Relaxed structures from a DFT study of these cases:
- N on O's site with added H near the interface of amorphous HfO2 on amorphous InGaZn4O7
- N on O's site near the interface of amorphous HfO2 on amorphous InGaZn4O7

They can include metastable forms and reference structures, such as a clean host or a free molecule. Learned potentials proposed many of the starting structures, and made any amorphous part.

A periodic cell (Ga11HHf40In11NO156Zn44, charge +4), relaxed in r2SCAN:
264
Lattice="11 0 0 0 11 0 0 0 26.5684" pbc="T T T"
O 4.414 8.609 0.13
O 10.92 7.164 0.575
O 2.951 6.496 0.656
In 1.541 2.545 0.826
O 6.77 9.008 0.946
O 9.726 9.551 0.858
Zn 0.193 10.819 1.038
Zn 7.329 7.146 1.141
O 6.177 5.574 1.295
O 5.188 0.019 1.523
Zn 5.884 1.843 1.485
O 1.328 4.492 1.495
Zn 2.88 8.393 1.456
O 1.88 9.988 1.49
In 7.996 10.552 1.592
O 10.885 1.616 1.973
Zn 4.417 5.988 1.969
Zn 3.34 0.081 2.156
O 7.806 1.497 2.244
Zn 10.15 7.966 2.211
O 2.651 1.883 2.466
O 5.371 3.306 2.6
Zn 5.558 9.188 2.56
Ga 9.315 2.396 2.731
O 8.894 4.157 2.671
Zn 6.925 4.397 2.7
O 8.407 7.284 2.806
O 4.282 7.807 2.842
Zn 1.458 5.167 3.269
O 3.439 5.443 3.632
O 7.074 10.004 3.607
Zn 0.985 1.843 3.685
O 0.092 6.484 3.666
In 3.723 3.232 3.778
O 10.274 9.157 3.92
O 4.019 10.535 3.981
In 9.031 5.721 4.138
Zn 5.783 0.248 4.418
O 9.947 1.869 4.473
O 1.707 3.508 4.47
Ga 3.686 7.096 4.534
Zn 8.203 8.69 4.476
O 7.074 4.89 4.638
O 2.203 8.316 4.566
Zn 10.142 10.937 4.678
Ga 0.413 7.923 4.775
O 1.282 0.296 5.055
O 5.019 2.051 5.052
Ga 2.737 10.016 5.126
Zn 6.357 3.362 5.462
O 8.253 7.196 5.709
O 5.04 7.367 5.739
O 10.001 4.929 5.886
Zn 0.988 4.64 5.957
Zn 9.527 3.034 6.072
Zn 6.517 6.131 6.123
O 8.91 10.399 6.091
O 2.288 6.002 6.382
O 5.99 10.844 6.425
Ga 1.182 1.334 6.61
O 0.071 7.895 6.575
O 7.737 2.407 6.747
Zn 4.672 1.331 6.806
Zn 5.359 8.976 6.757
O 3.304 9.495 6.836
Ga 7.691 0.491 6.91
O 5.339 4.45 6.915
O 0.397 2.933 6.954
In 9.442 6.525 7.349
Zn 10.186 9.519 7.317
O 2.845 1.136 7.395
Zn 3.687 5.231 7.461
Zn 1.932 7.564 7.566
O 0.205 0.183 7.702
O 7.584 5.51 8.052
In 6.599 3.608 8.422
O 6.356 8.306 8.395
Ga 2.623 10.421 8.363
O 5.177 2.01 8.618
O 7.712 0.242 8.723
Zn 0.583 3.828 8.74
O 10.665 5.534 8.772
O 3.517 6.83 8.842
O 9.442 8.362 8.755
O 1.527 9.001 8.863
O 2.553 4.06 8.979
Zn 3.277 2.286 9.246
Ga 0.208 0.859 9.415
Zn 4.607 8.314 9.418
Zn 5.791 0.433 9.526
O 4.188 10.213 9.514
In 6.663 6.422 9.693
In 7.768 9.301 9.747
O 2.025 0.751 9.814
O 10.582 2.506 9.816
O 5.293 4.831 10.162
In 10.985 8.873 10.297
Zn 8.318 1.281 10.422
O 7.339 3.009 10.441
In 3.22 5.511 10.431
O 10.069 10.847 10.406
Ga 10.267 5.873 10.508
O 8.398 6.058 10.919
O 5.917 7.993 10.927
O 6.925 10.906 11.041
O 0.517 7.049 11.17
O 4.024 1.857 11.332
Zn 5.507 3.214 11.314
In 3.258 10.792 11.354
O 8.939 8.829 11.507
Zn 8.406 4.172 11.602
O 10.408 4.444 11.71
Zn 10.698 2.5 11.766
O 1.484 9.736 11.813
O 2.288 4.528 12.09
O 3.625 6.879 12.181
Zn 2.551 2.634 12.323
Zn 9.427 10.542 12.288
O 9.047 1.488 12.485
Zn 8.319 7.344 12.523
Zn 1.959 7.966 12.475
Ga 5.077 7.951 12.647
O 4.603 9.841 12.749
Zn 6.497 10.474 12.81
O 0.949 1.648 12.972
Zn 0.535 5.304 13.075
O 5.164 3.965 13.216
Zn 3.495 5.274 13.438
O 6.554 7.035 13.405
O 8.198 4.048 13.541
Zn 1.085 10.62 13.669
O 6.055 1.093 13.902
Zn 6.571 5.121 13.863
O 9.521 6.603 13.871
O 1.29 6.874 13.959
O 10.213 9.882 13.987
Ga 8.618 2.337 14.107
O 2.928 2.6 14.324
O 2.344 9.259 14.315
O 7.305 9.539 14.274
Zn 10.724 7.996 14.44
O 10.883 4.045 14.579
Hf 4.843 2.578 14.712
O 4.605 8.038 14.8
Zn 4.078 9.988 14.834
N 6.928 1.699 14.863
Hf 0.998 2.394 15.022
Hf 9.325 5.192 15.305
O 3.138 5.572 15.261
O 9.738 1.575 15.426
Hf 8.857 10.253 15.434
O 1.246 0.476 15.533
Hf 2.567 7.573 15.542
Hf 6.641 7.818 15.48
O 7.305 5.822 15.56
O 7.269 0.825 15.984
O 4.44 0.77 16.081
O 8.594 8.3 16.085
O 8.274 3.694 16.232
O 5.072 3.874 16.157
O 0.692 8.151 16.258
H 3.6 0.883 16.586
O 1.81 3.269 16.708
O 5.952 9.344 16.838
O 10.12 10.026 16.936
O 3.028 9.217 16.959
Hf 3.317 4.734 17.089
O 9.834 5.987 17.054
O 5.716 6.786 17.077
Hf 1.279 10.338 17.184
Hf 8.892 2.161 17.416
Hf 6.663 4.852 17.4
O 3.064 6.7 17.549
Hf 10.167 7.93 17.581
Hf 5.913 0.23 17.661
Hf 4.598 8.144 18.017
O 2.19 0.857 18.101
O 10.517 1.033 18.249
O 10.243 3.524 18.216
O 7.801 0.439 18.406
O 7.344 3.068 18.408
O 4.853 4.561 18.493
Hf 1.017 2.419 18.558
O 7.718 5.954 18.768
O 8.763 8.686 18.886
O 0.422 9.315 18.865
O 4.832 10.067 18.907
O 5.244 1.643 19.139
O 2.296 4.146 19.089
O 0.167 6.639 19.183
Hf 9.536 5.187 19.267
Hf 9.497 10.586 19.488
O 5.554 7.59 19.771
Hf 4.207 3.49 20.091
Hf 7.201 2.187 20.344
Hf 1.615 5.697 20.344
Hf 7.636 7.769 20.283
Hf 4.397 0.16 20.511
O 0.651 2.199 20.531
O 8.591 3.815 20.525
O 8.999 1.276 20.553
O 2.675 7.536 20.6
O 2.442 10.558 20.601
Hf 1.229 9 20.68
O 10.863 4.734 20.879
O 8.944 6.512 20.994
O 3.373 1.889 21.05
O 5.889 3.577 21.107
O 10.868 10.511 21.089
O 8.381 9.616 21.175
O 6.236 0.596 21.311
O 3.454 4.986 21.286
Hf 9.965 2.824 21.623
Hf 4.675 7.481 21.665
O 4.686 9.578 21.817
Hf 1.613 0.989 21.875
O 10.981 7.983 22.064
O 6.686 8.116 22.138
O 1.35 5.899 22.431
O 5.769 5.975 22.548
O 7.817 2.57 22.612
Hf 10.073 5.997 22.624
Hf 6.543 10.144 22.703
Hf 9.877 9.891 22.842
O 1.66 3.137 22.897
O 1.649 9.655 22.905
O 10.825 1.23 22.963
Hf 6.54 4.165 23.009
Hf 2.864 4.587 23.244
O 10.236 3.998 23.286
O 3.565 7.347 23.357
O 8.211 5.528 23.5
Hf 1.518 7.679 23.547
O 8.282 10.923 23.513
O 4.616 3.535 23.634
O 2.544 0.93 23.696
O 8.874 8.243 23.715
O 5.731 0.661 24.15
Hf 7.073 7.177 24.091
O 10.907 6.744 24.539
O 6.05 8.969 24.482
Hf 0.445 2.518 24.555
Hf 7.73 1.515 24.669
O 10.808 9.691 24.696
Hf 4.108 1.895 24.861
O 2.393 5.744 24.862
Hf 1.886 10.459 24.94
O 7.181 3.587 24.972
Zn 9.102 4.165 25.012
O 9.511 2.103 25.163
O 5.591 6.111 25.186
O 2.165 8.463 25.304
O 2.389 2.981 25.477
Hf 3.91 7.167 25.479
Hf 9.828 8.169 25.685
O 3.678 0.057 25.783
O 10.952 4.141 25.801
O 8.139 7.122 25.902
O 0.867 0.914 25.992
Hf 5.557 10.187 26.117
O 7.3 0.361 26.267
Zn 5.918 4.424 26.282
O 5.128 2.618 26.39
Hf 1.072 5.687 26.475

A periodic cell (Ga11HHf40In11NO156Zn44, charge +3, net moment 1 μB), relaxed in r2SCAN:
264
Lattice="11 0 0 0 11 0 0 0 26.5684" pbc="T T T"
O 4.383 8.612 0.133
O 10.921 7.143 0.543
O 2.945 6.476 0.651
O 9.72 9.516 0.845
In 1.536 2.488 0.851
O 6.752 8.974 0.929
Zn 0.199 10.771 1.034
Zn 7.326 7.116 1.103
O 6.183 5.545 1.296
Zn 5.895 1.806 1.454
O 1.322 4.45 1.481
Zn 2.865 8.356 1.475
O 5.186 10.988 1.518
O 1.856 9.939 1.579
In 7.985 10.51 1.57
O 10.896 1.557 1.997
Zn 4.423 5.972 1.956
Zn 3.348 0.029 2.166
Zn 10.161 7.934 2.179
O 7.805 1.437 2.276
O 2.659 1.825 2.477
Zn 5.537 9.139 2.547
O 5.399 3.258 2.586
O 8.925 4.094 2.626
Ga 9.324 2.329 2.742
Zn 6.95 4.351 2.673
O 8.427 7.215 2.764
O 4.255 7.762 2.857
Zn 1.476 5.115 3.252
O 3.457 5.373 3.594
O 0.121 6.463 3.623
O 7.088 9.931 3.591
Zn 0.997 1.756 3.715
In 3.748 3.177 3.757
O 10.25 9.123 3.925
O 4.061 10.497 3.984
In 9.083 5.646 4.089
Zn 5.845 0.207 4.406
O 1.725 3.448 4.443
Zn 8.195 8.576 4.396
O 9.94 1.8 4.49
O 7.144 4.795 4.617
Ga 3.659 6.997 4.567
O 2.216 8.286 4.606
Ga 0.419 7.901 4.743
Zn 10.086 10.875 4.742
O 5.059 1.992 5.02
O 1.286 0.23 5.091
Ga 2.776 9.987 5.131
Zn 6.399 3.285 5.447
O 8.305 7.12 5.65
O 5.093 7.31 5.673
O 10.065 4.858 5.834
Zn 1.048 4.557 5.938
Zn 9.556 2.973 6.092
Zn 6.555 6.063 6.069
O 2.395 5.952 6.234
O 8.943 10.338 6.231
O 6.071 10.813 6.426
O 0.106 7.81 6.55
Zn 5.434 8.94 6.641
Ga 1.171 1.252 6.661
Zn 4.69 1.253 6.76
O 7.792 2.32 6.804
O 3.43 9.507 6.818
O 5.382 4.404 6.857
Ga 7.726 0.426 7.049
O 0.417 2.88 6.954
In 9.501 6.439 7.278
O 2.865 1.101 7.38
Zn 3.705 5.116 7.434
Zn 10.285 9.425 7.359
Zn 2.028 7.466 7.456
O 0.161 0.145 7.753
O 7.66 5.419 7.933
O 6.424 8.236 8.242
In 6.609 3.526 8.383
Ga 2.741 10.398 8.39
O 5.213 1.94 8.525
O 10.711 5.494 8.742
O 1.655 8.911 8.704
Zn 0.587 3.759 8.765
O 2.562 4.033 8.84
O 3.551 6.725 8.775
O 9.582 8.229 8.825
O 7.677 0.136 8.93
Zn 3.269 2.253 9.178
Zn 4.613 8.262 9.245
Ga 0.232 0.763 9.495
In 6.641 6.261 9.519
Zn 5.749 0.397 9.553
In 7.847 9.108 9.593
O 4.251 10.145 9.554
O 2.047 0.596 9.784
O 10.658 2.423 9.861
O 5.322 4.694 10.087
O 7.458 3.14 10.33
In 0.353 8.858 10.263
In 3.309 5.368 10.394
Ga 10.171 5.938 10.41
O 10.173 10.589 10.442
Zn 8.143 1.347 10.597
O 5.91 7.786 10.682
O 8.335 6.197 10.867
O 3.844 2.024 11.085
Zn 5.638 2.863 11.335
O 0.244 7.122 11.31
O 6.385 0.755 11.37
In 3.449 10.93 11.51
Zn 8.31 4.296 11.63
O 10.288 4.491 11.622
O 8.095 9.212 11.688
Zn 10.69 2.587 11.796
O 1.666 9.746 11.807
O 2.13 4.539 11.934
O 3.557 6.765 12.141
Zn 9.468 10.534 12.244
Zn 2.538 2.68 12.317
Ga 5.116 7.703 12.321
O 9.05 1.497 12.432
Zn 8.182 7.408 12.501
O 4.736 9.485 12.516
Zn 2.105 8.059 12.628
Zn 6.557 10.323 12.629
O 0.934 1.694 12.997
Zn 0.235 5.506 12.982
O 5.374 3.539 13.178
O 6.393 6.993 13.44
Zn 2.915 5.303 13.518
O 3.984 0.742 13.621
O 8.148 4.064 13.55
Zn 1.122 10.718 13.694
O 9.461 6.652 13.775
O 10.184 9.898 13.933
Zn 6.352 4.983 13.967
O 1.272 6.855 13.954
Ga 8.459 2.308 14.055
O 2.777 3.139 14.301
O 2.269 9.254 14.331
Zn 10.704 8.02 14.41
O 7.137 9.674 14.356
Zn 4.105 9.991 14.426
O 10.8 4.13 14.557
Hf 4.635 2.369 14.654
N 6.814 1.566 14.872
Hf 0.959 2.532 14.994
Hf 9.217 5.235 15.269
O 3.167 5.765 15.3
O 4.504 8.265 15.267
O 9.613 1.58 15.379
Hf 8.81 10.303 15.381
O 1.195 0.597 15.546
O 7.227 5.86 15.515
Hf 6.552 7.872 15.514
Hf 2.506 7.691 15.689
O 7.196 0.914 16.016
O 5.036 3.938 16.026
O 8.568 8.32 15.991
O 8.208 3.727 16.212
O 0.571 8.225 16.23
O 4.457 1.103 16.454
O 1.756 3.361 16.722
O 9.986 10.105 16.947
H 3.597 1.11 16.951
Hf 3.334 4.76 17.021
O 9.741 6.025 17.028
O 6.08 9.399 17.002
O 5.724 6.808 17.124
O 2.821 9.26 17.177
Hf 1.175 10.486 17.229
Hf 8.863 2.199 17.394
Hf 6.6 4.865 17.356
Hf 10.069 7.975 17.548
O 3.061 6.713 17.617
Hf 5.883 0.282 17.727
Hf 4.568 8.237 17.976
O 2.175 0.972 18.12
O 10.53 1.068 18.236
O 10.197 3.562 18.196
O 7.329 3.121 18.404
O 7.795 0.56 18.457
O 4.834 4.531 18.454
Hf 0.99 2.516 18.561
O 7.668 5.988 18.786
O 8.67 8.733 18.856
O 0.3 9.371 18.869
O 4.746 10.134 18.939
O 2.282 4.172 19.115
O 0.123 6.671 19.146
O 5.248 1.695 19.247
Hf 9.483 5.222 19.255
Hf 9.454 10.617 19.481
O 5.488 7.637 19.758
Hf 4.196 3.507 20.077
Hf 7.578 7.767 20.236
Hf 7.185 2.206 20.337
Hf 1.59 5.747 20.302
O 0.623 2.249 20.54
O 8.563 3.841 20.533
Hf 4.372 0.194 20.564
O 8.988 1.298 20.585
O 2.623 7.582 20.627
Hf 1.188 9.043 20.646
O 2.405 10.6 20.592
O 10.836 4.775 20.857
O 8.916 6.546 20.976
O 3.344 1.931 21.078
O 5.874 3.605 21.114
O 10.844 10.554 21.098
O 8.364 9.626 21.173
O 6.237 0.598 21.337
O 3.463 5.059 21.256
Hf 9.939 2.849 21.623
Hf 4.638 7.491 21.647
O 4.651 9.592 21.845
Hf 1.579 1.026 21.863
O 10.95 8.014 22.04
O 6.654 8.118 22.112
O 1.325 5.921 22.402
O 7.795 2.579 22.629
O 5.739 5.99 22.565
Hf 10.055 6.013 22.59
Hf 6.532 10.136 22.697
Hf 9.842 9.897 22.819
O 1.667 3.179 22.932
O 1.638 9.668 22.89
O 10.812 1.266 22.973
Hf 6.519 4.173 23.005
Hf 2.872 4.642 23.2
O 10.224 4.019 23.28
O 3.536 7.327 23.35
O 8.188 5.531 23.474
Hf 1.496 7.699 23.511
O 8.259 10.926 23.525
O 4.594 3.549 23.643
O 2.526 0.945 23.683
O 8.839 8.246 23.699
Hf 7.043 7.172 24.067
O 5.703 0.655 24.167
O 10.893 6.751 24.5
O 6.024 8.958 24.48
Hf 0.429 2.536 24.563
Hf 7.709 1.525 24.666
O 10.787 9.68 24.67
Hf 4.076 1.904 24.855
O 2.382 5.726 24.858
Hf 1.86 10.462 24.904
O 7.162 3.598 24.975
Zn 9.076 4.184 24.991
O 9.489 2.11 25.164
O 5.569 6.12 25.197
O 2.148 8.47 25.28
O 2.358 2.948 25.528
Hf 3.882 7.171 25.472
Hf 9.818 8.148 25.651
O 3.644 0.054 25.779
O 10.914 4.153 25.792
O 8.136 7.091 25.875
O 0.836 0.883 25.992
Hf 5.527 10.187 26.1
O 7.272 0.365 26.276
Zn 5.892 4.418 26.272
O 5.112 2.608 26.385
Hf 1.069 5.654 26.467

A periodic cell (Ga11HHf40In11NO156Zn44, charge +2), relaxed in r2SCAN:
264
Lattice="11 0 0 0 11 0 0 0 26.5684" pbc="T T T"
O 4.424 8.632 0.078
O 10.964 7.143 0.537
O 2.982 6.484 0.625
In 1.488 2.546 0.853
O 6.783 8.993 0.908
O 9.732 9.515 0.877
Zn 0.146 10.827 1.045
Zn 7.348 7.132 1.107
O 6.187 5.568 1.301
O 1.914 10.017 1.264
Zn 2.89 8.396 1.388
O 5.187 0.003 1.501
Zn 5.887 1.827 1.461
O 1.302 4.509 1.475
In 7.997 10.532 1.583
O 10.859 1.596 2.019
Zn 4.424 5.997 1.955
Zn 3.333 0.078 2.122
Zn 10.162 7.925 2.182
O 7.791 1.468 2.277
O 2.621 1.863 2.482
Zn 5.55 9.17 2.495
O 5.36 3.289 2.579
O 8.889 4.139 2.673
Zn 6.914 4.382 2.7
Ga 9.292 2.376 2.77
O 8.417 7.263 2.785
O 4.242 7.824 2.816
Zn 1.453 5.185 3.241
O 3.438 5.449 3.61
O 7.05 9.972 3.582
Zn 0.972 1.842 3.727
O 0.092 6.514 3.652
In 3.716 3.226 3.762
O 10.257 9.177 3.919
O 3.972 10.564 3.979
In 9.032 5.709 4.131
Zn 5.767 0.226 4.396
O 1.7 3.533 4.447
Zn 8.193 8.673 4.443
O 9.936 1.873 4.508
Ga 3.651 7.1 4.53
O 7.077 4.868 4.632
O 2.185 8.348 4.563
Zn 10.111 10.939 4.724
Ga 0.395 7.95 4.78
O 5.008 2.051 5.042
O 1.261 0.299 5.099
Ga 2.729 10.033 5.166
Zn 6.348 3.353 5.481
O 8.257 7.19 5.679
O 5.044 7.388 5.685
Zn 1.013 4.659 5.949
O 10.021 4.94 5.873
Zn 9.533 3.047 6.107
Zn 6.508 6.134 6.095
O 8.884 10.404 6.131
O 2.31 6.051 6.34
O 5.99 10.837 6.394
O 0.066 7.925 6.583
Ga 1.164 1.325 6.667
Zn 5.351 8.976 6.745
Zn 4.658 1.294 6.787
O 7.746 2.401 6.762
O 0.419 2.959 6.948
O 5.342 4.489 6.895
O 3.288 9.497 6.878
Ga 7.663 0.484 6.971
In 9.454 6.547 7.334
O 2.837 1.125 7.429
Zn 10.165 9.542 7.368
Zn 3.683 5.259 7.466
Zn 1.944 7.599 7.583
O 0.125 0.24 7.747
O 7.626 5.489 7.982
O 6.34 8.312 8.342
In 6.591 3.611 8.417
O 5.224 1.993 8.534
Ga 2.647 10.425 8.464
Zn 0.608 3.852 8.741
O 7.669 0.234 8.793
O 10.662 5.546 8.765
O 9.388 8.37 8.769
O 2.578 4.099 8.907
O 3.5 6.854 8.858
O 1.48 9.027 8.882
Zn 3.299 2.316 9.213
Zn 4.623 8.329 9.418
Ga 0.225 0.887 9.476
In 6.725 6.407 9.607
O 4.199 10.224 9.587
Zn 5.749 0.515 9.657
In 7.682 9.307 9.81
O 2.029 0.727 9.857
O 10.647 2.555 9.851
O 5.337 4.844 10.067
In 10.922 8.907 10.315
O 7.37 3.072 10.432
In 3.276 5.464 10.436
O 10.088 10.86 10.449
Zn 8.277 1.321 10.478
Ga 10.244 5.877 10.499
O 6.047 7.947 10.844
O 8.395 6.066 10.92
O 4.052 2.031 11.067
O 0.494 7.08 11.124
O 6.891 10.99 11.187
Zn 5.56 3.3 11.344
O 8.902 8.823 11.513
In 3.328 10.938 11.505
Zn 8.395 4.212 11.687
Zn 10.725 2.574 11.81
O 10.399 4.507 11.755
O 1.587 9.751 11.954
O 2.289 4.541 12.085
O 3.681 6.809 12.128
Zn 2.034 7.893 12.198
Zn 9.296 10.576 12.276
O 9.057 1.561 12.433
Zn 2.73 2.62 12.389
Ga 5.155 7.864 12.519
O 4.702 9.654 12.542
Zn 8.232 7.354 12.565
O 1.013 1.76 12.988
Zn 6.355 10.737 13.045
Zn 0.588 5.39 13.057
O 5.189 3.797 13.217
O 6.462 6.91 13.431
O 3.822 0.857 13.528
O 8.161 4.023 13.613
Zn 3.496 5.063 13.598
Zn 0.984 10.808 13.637
O 1.356 7.062 13.822
O 9.495 6.645 13.892
O 10.128 9.938 13.936
Zn 6.439 4.981 14.035
Ga 8.323 2.219 14.061
O 7.22 9.395 14.22
Zn 10.716 8.072 14.324
O 2.913 3.159 14.377
Zn 3.943 10.114 14.425
N 6.694 1.248 14.471
O 10.916 4.21 14.626
O 4.455 8.189 14.75
Hf 4.721 2.224 14.827
O 2.078 9.639 14.849
Hf 1.107 2.637 14.985
Hf 9.256 5.205 15.303
O 9.41 1.478 15.405
O 3.105 5.708 15.421
Hf 8.694 10.257 15.385
Hf 2.562 7.649 15.455
Hf 6.491 7.805 15.501
O 1.04 0.794 15.612
O 7.254 5.856 15.624
O 7.056 0.666 15.823
O 5.101 3.837 16.067
O 0.622 7.997 16.19
O 8.429 8.312 16.157
O 8.205 3.703 16.256
O 4.437 0.924 16.353
O 10.162 9.966 16.693
O 1.859 3.284 16.802
Hf 1.222 10.186 16.801
O 5.851 9.194 16.916
O 5.385 6.625 17.021
O 9.808 5.962 17.078
Hf 3.4 4.672 17.157
O 2.884 8.822 17.176
Hf 8.847 2.099 17.36
Hf 6.639 4.752 17.402
H 2.985 0.935 17.465
Hf 10.078 7.945 17.497
Hf 5.811 0.141 17.588
O 2.193 0.709 18.008
O 7.828 0.373 18.227
O 10.471 0.986 18.207
O 10.259 3.485 18.164
Hf 4.484 8.003 18.16
O 2.968 6.306 18.279
O 7.342 3.002 18.426
Hf 0.953 2.373 18.512
O 4.92 4.334 18.52
O 7.707 5.93 18.747
O 0.36 9.375 18.679
O 8.757 8.707 18.887
O 4.758 9.987 18.921
O 5.244 1.568 19.229
O 2.357 3.884 19.173
Hf 9.574 5.188 19.224
O 0.196 6.76 19.196
Hf 9.482 10.598 19.449
O 5.628 7.516 19.81
Hf 4.203 3.337 20.119
Hf 1.82 5.738 20.076
Hf 7.678 7.735 20.277
Hf 7.202 2.178 20.371
Hf 1.154 8.912 20.437
O 9.003 1.257 20.52
O 0.714 2.062 20.492
O 8.647 3.805 20.494
Hf 4.433 0.051 20.551
O 2.751 7.621 20.607
O 2.447 10.431 20.562
O 10.991 4.69 20.727
O 9.021 6.479 20.941
O 10.904 10.454 21.021
O 5.898 3.546 21.138
O 3.414 1.74 21.183
O 3.561 5.042 21.185
O 8.405 9.601 21.201
O 6.305 0.521 21.305
Hf 10.061 2.798 21.529
Hf 4.725 7.446 21.669
Hf 1.636 0.816 21.881
O 4.748 9.524 21.874
O 10.999 8.043 22.019
O 6.751 8.056 22.131
O 1.411 5.973 22.3
Hf 10.22 5.941 22.499
O 7.835 2.554 22.595
O 5.79 5.954 22.603
Hf 6.659 10.091 22.688
Hf 9.951 9.905 22.832
O 10.838 1.217 22.893
O 1.741 3.23 22.907
Hf 6.579 4.147 23.007
O 1.628 9.772 22.982
Hf 2.933 4.686 23.134
O 10.312 3.978 23.178
O 3.592 7.337 23.344
O 8.296 5.527 23.457
Hf 1.561 7.747 23.453
O 8.342 10.943 23.505
O 4.637 3.55 23.631
O 8.88 8.31 23.743
O 2.368 1.019 23.817
Hf 7.142 7.145 24.09
O 5.768 0.648 24.16
O 10.965 6.766 24.446
Hf 0.545 2.49 24.494
O 6.109 8.946 24.471
Hf 7.769 1.522 24.644
O 10.803 9.73 24.741
O 2.452 5.712 24.824
Hf 4.094 1.935 24.853
Zn 9.169 4.167 24.905
O 7.221 3.596 24.96
O 9.564 2.124 25.078
Hf 1.875 10.457 25.066
O 5.635 6.129 25.213
O 2.161 8.426 25.271
Hf 3.935 7.162 25.448
O 2.423 2.96 25.577
Hf 9.874 8.149 25.643
O 3.72 0.071 25.74
O 0.007 4.14 25.718
O 8.2 7.075 25.899
O 0.826 0.936 26.046
Hf 5.594 10.205 26.048
O 7.335 0.376 26.27
Zn 5.946 4.426 26.265
O 5.162 2.62 26.367
Hf 1.114 5.671 26.41
